Relaxed point defects in BaHo2PdO5 (P4/mbm)

Each is one defect in a periodic cell, named by the atoms that it adds and removes. Nearby atoms may have rearranged, and its site needn't be the most stable one. Unless it was free, the lattice is the bulk crystal's, which may come from another functional.

One O vacancy (Ba22Ho44O109Pd22, charge +2), relaxed in r2SCAN:
197
Lattice="0 -12.9597 5.8467 -12.9597 -6.4798 0 6.4798 -6.4798 -11.6934" pbc="T T T"
Pd 0.001 -9.72 -11.686
O -2.307 -12.036 -10.169
O 0.929 -10.621 -10.16
O 2.306 -7.404 -10.169
O -4.293 -13.742 -10.12
O 5.7 -8.668 -10.118
O -3.234 -16.166 -8.77
Ho -5.235 -15.221 -8.772
Ho 1.135 -15.074 -8.773
Ho -2.083 -14.064 -8.77
O 0.005 -12.954 -8.768
Ho 2.132 -11.842 -8.771
Ho -4.222 -11.719 -8.77
Ho 5.384 -10.873 -8.77
Ho -1.074 -10.849 -8.77
O -3.279 -9.72 -8.77
O 3.277 -9.721 -8.769
Ho 1.073 -8.591 -8.77
Ho 4.221 -7.721 -8.77
O -4.152 -20.364 -7.372
O -2.339 -18.519 -7.371
O -5.551 -17.13 -7.372
O 0.912 -17.107 -7.373
O -0.923 -15.276 -7.362
O 5.593 -15.284 -7.355
O -7.258 -15.143 -7.423
O 2.339 -13.873 -7.37
O -4.292 -13.742 -7.421
O -2.307 -12.036 -7.371
O 4.165 -12.035 -7.365
O -5.701 -10.774 -7.422
O 0.927 -10.621 -7.379
O -0.93 -8.819 -7.38
O 2.306 -7.405 -7.371
O 4.292 -5.699 -7.421
Ba -3.232 -22.667 -5.89
Ba -0.005 -19.439 -5.858
Pd -6.464 -16.164 -5.87
Ba 3.224 -16.19 -5.889
Pd -3.272 -12.945 -5.869
Pd -6.498 -9.754 -5.869
Pd -0.002 -9.719 -5.854
Pd 3.27 -6.493 -5.869
Pd -6.497 -22.715 -5.824
Pd 3.272 -19.455 -5.825
Ba -6.481 -19.44 -5.847
Pd -3.247 -19.442 -5.849
Ba -3.225 -16.21 -5.805
Pd -0.001 -16.2 -5.847
Ba 0.004 -12.961 -5.836
Pd 3.246 -12.958 -5.845
Ba -3.233 -9.702 -5.803
Ba 3.231 -9.732 -5.804
Ba -0.008 -6.48 -5.834
Ba 3.221 -3.23 -5.806
Ba -6.481 -12.958 -5.737
O -5.703 -23.736 -4.27
O -0.929 -21.779 -4.315
O -7.41 -21.749 -4.322
O -4.167 -20.365 -4.329
O 4.293 -18.659 -4.273
O -2.34 -18.527 -4.324
O -5.594 -17.115 -4.339
O 0.922 -17.124 -4.332
O -7.398 -15.275 -4.34
O -0.913 -15.293 -4.32
O -4.161 -13.874 -4.339
O 2.338 -13.881 -4.322
O -2.32 -12.072 -4.34
O -8.804 -12.04 -4.338
O 4.15 -12.036 -4.321
O -5.563 -10.639 -4.339
O 0.917 -10.627 -4.331
O -7.371 -8.804 -4.339
O -0.92 -8.81 -4.331
O -4.154 -7.396 -4.324
O 2.317 -7.364 -4.339
O -2.334 -5.565 -4.329
O 0.916 -4.15 -4.32
Ho -7.725 -23.659 -2.922
Ho -5.385 -21.526 -2.923
Ho -2.133 -20.557 -2.923
Ho -8.604 -20.506 -2.922
O -6.489 -19.441 -2.924
O -0.006 -19.446 -2.925
Ho -4.378 -18.307 -2.926
Ho 2.083 -18.336 -2.924
Ho -7.61 -17.308 -2.919
Ho -1.135 -17.326 -2.92
O -3.251 -16.2 -2.937
O 3.233 -16.234 -2.925
Ho -5.357 -15.07 -2.917
Ho 1.115 -15.071 -2.923
Ho -8.601 -14.081 -2.917
Ho -2.116 -14.086 -2.92
O -6.483 -12.955 -2.921
O 0.003 -12.963 -2.926
Ho -4.362 -11.833 -2.917
Ho 2.103 -11.825 -2.92
Ho -7.602 -10.844 -2.921
Ho -1.126 -10.849 -2.925
O -9.719 -9.72 -2.923
O -3.24 -9.729 -2.932
O 3.237 -9.706 -2.935
Ho -5.352 -8.593 -2.919
Ho 1.12 -8.587 -2.926
Ho -8.587 -7.605 -2.928
Ho -2.114 -7.605 -2.92
O -6.478 -6.48 -2.921
O -0.002 -6.479 -2.926
Ho -4.366 -5.356 -2.927
Ho 2.107 -5.355 -2.918
Ho -1.128 -4.367 -2.928
Ho 1.122 -2.117 -2.925
O -7.41 -21.748 -1.525
O -4.17 -20.364 -1.521
O -8.814 -18.518 -1.525
O -2.341 -18.531 -1.531
O -5.572 -17.109 -1.53
O 0.919 -17.126 -1.52
O -7.394 -15.284 -1.526
O -0.913 -15.298 -1.527
O -10.631 -13.87 -1.527
O -4.152 -13.87 -1.527
O 2.336 -13.882 -1.529
O -8.811 -12.041 -1.522
O -2.327 -12.05 -1.527
O -5.568 -10.63 -1.523
O 0.91 -10.63 -1.525
O -7.396 -8.81 -1.526
O -0.912 -8.809 -1.525
O -10.636 -7.4 -1.509
O -4.147 -7.395 -1.518
O -2.326 -5.564 -1.523
O 0.892 -4.156 -1.508
O -5.56 -4.149 -1.516
O -0.917 -2.321 -1.508
Pd -9.721 -19.442 -0.001
Ba -6.483 -19.439 0.01
Pd -3.248 -19.442 -0.003
Ba -9.721 -16.2 0
Pd -6.481 -16.2 -0.001
Ba -3.245 -16.201 0
Pd 0 -16.206 0
Pd -9.72 -12.959 0.001
Ba -6.479 -12.957 0.002
Pd -3.24 -12.96 -0.001
Ba -0.001 -12.963 -0.002
Ba -9.702 -9.731 -0.041
Pd -6.481 -9.715 0
Ba -3.235 -9.72 -0.001
Pd 0 -9.72 0.001
Pd -9.75 -6.467 0.022
Ba -6.473 -6.48 -0.013
Pd -3.232 -6.478 0.003
Ba 0.002 -6.482 -0.01
Ba -3.247 -3.258 -0.045
Pd 0.017 -3.207 0.022
O -10.629 -20.36 1.523
O -8.809 -18.531 1.527
O -5.568 -17.11 1.525
O -7.39 -15.29 1.525
O -0.913 -15.29 1.523
O -10.627 -13.882 1.525
O -4.153 -13.871 1.526
O -8.817 -12.04 1.529
O -2.329 -12.05 1.526
O -12.03 -10.653 1.524
O -5.568 -10.623 1.527
O 0.912 -10.637 1.526
O -7.399 -8.794 1.52
O -0.91 -8.811 1.529
O -4.139 -7.389 1.531
O -2.311 -5.556 1.521
Ho -10.84 -18.32 2.917
Ho -7.6 -17.334 2.925
O -9.718 -16.214 2.935
O -3.24 -16.19 2.932
Ho -11.831 -15.092 2.92
Ho -5.355 -15.071 2.924
Ho -8.584 -14.095 2.92
Ho -2.119 -14.087 2.916
O -12.952 -12.958 2.924
O -6.484 -12.957 2.926
O 0.002 -12.965 2.921
Ho -10.836 -11.895 2.922
Ho -4.365 -11.834 2.92
Ho -7.596 -10.849 2.923
Ho -1.124 -10.849 2.917
O -3.23 -9.72 2.936
Ho -2.103 -7.612 2.926
O -8.796 -18.556 4.339
O -12.043 -17.126 4.34
O -7.397 -15.293 4.331
O -4.16 -13.848 4.34
O -2.319 -12.045 4.339
Ba 0 -12.962 5.737

Zr in place of one Ho atom (Ba8Ho15O40Pd8Zr, atomic moments summing to 1 μB), loosely relaxed in r2SCAN:
72
Lattice="6.4798 6.4798 -5.8467 6.4798 -6.4798 -5.8467 -6.4798 6.4798 -5.8467" pbc="T T T"
O 9.698 3.251 -14.593
Ho 7.607 4.37 -14.624
Ho 4.346 5.377 -14.611
O 2.307 5.538 -13.334
O 4.176 7.416 -13.343
O 7.382 2.312 -13.217
O 5.58 4.17 -13.231
Ba 6.471 0.009 -11.69
Pd 6.479 3.244 -11.699
Ba 9.708 3.233 -11.709
Pd 0.02 3.255 -11.685
Ba 3.24 3.278 -11.704
Ba 0.042 6.472 -11.707
Pd 3.22 6.457 -11.694
Ba 6.427 6.494 -11.692
Pd 0.008 9.714 -11.697
Ba 3.258 9.662 -11.694
O 2.343 -0.921 -10.178
O 8.799 -0.93 -10.188
O 10.64 0.918 -10.242
O 4.124 0.955 -10.173
O 7.397 2.329 -10.174
O 5.56 4.149 -10.17
O 0.903 8.783 -10.169
O -0.899 10.64 -10.173
O 0.986 2.454 -10.133
O -0.79 4.212 -10.133
O 4.139 7.378 -10.054
O 2.237 5.461 -10.038
Ho 7.593 -2.132 -8.799
Ho 4.36 -1.129 -8.773
O 0.036 0.046 -8.816
O 6.45 0.003 -8.798
Ho 2.131 1.128 -8.773
Ho 8.62 1.101 -8.765
Ho -1.111 2.125 -8.813
Ho 5.377 2.106 -8.775
Ho 7.613 4.363 -8.778
Ho -2.112 5.362 -8.772
Ho 4.36 5.36 -8.782
Ho 2.127 7.596 -8.782
Ho -1.131 8.616 -8.774
O 3.185 3.286 -8.735
Zr 1.144 4.384 -8.741
O 0.064 6.394 -8.732
O 7.397 -4.165 -7.361
O 5.552 -2.335 -7.36
O 2.308 -0.891 -7.368
O 4.153 0.922 -7.378
O 7.408 2.33 -7.385
O 0.953 2.419 -7.408
O 5.567 4.147 -7.369
O -0.838 4.179 -7.4
O -4.131 5.547 -7.369
O -2.305 7.38 -7.378
O 4.127 7.366 -7.361
O 2.249 5.472 -7.329
Pd 3.249 0 -5.85
Pd 0.009 3.244 -5.856
Pd 3.216 6.449 -5.857
Pd -3.233 6.482 -5.851
Ba 6.479 6.465 -5.863
Ba 3.256 3.225 -5.845
O 2.319 -0.897 -4.331
O 4.209 0.872 -4.326
O 0.904 2.297 -4.337
O -0.942 4.127 -4.333
O 3.279 -3.208 -2.972
O 3.259 3.202 -2.952
O 0.014 -0.015 -2.901
Ho 2.118 1.115 -2.926
Ho -1.129 2.105 -2.902
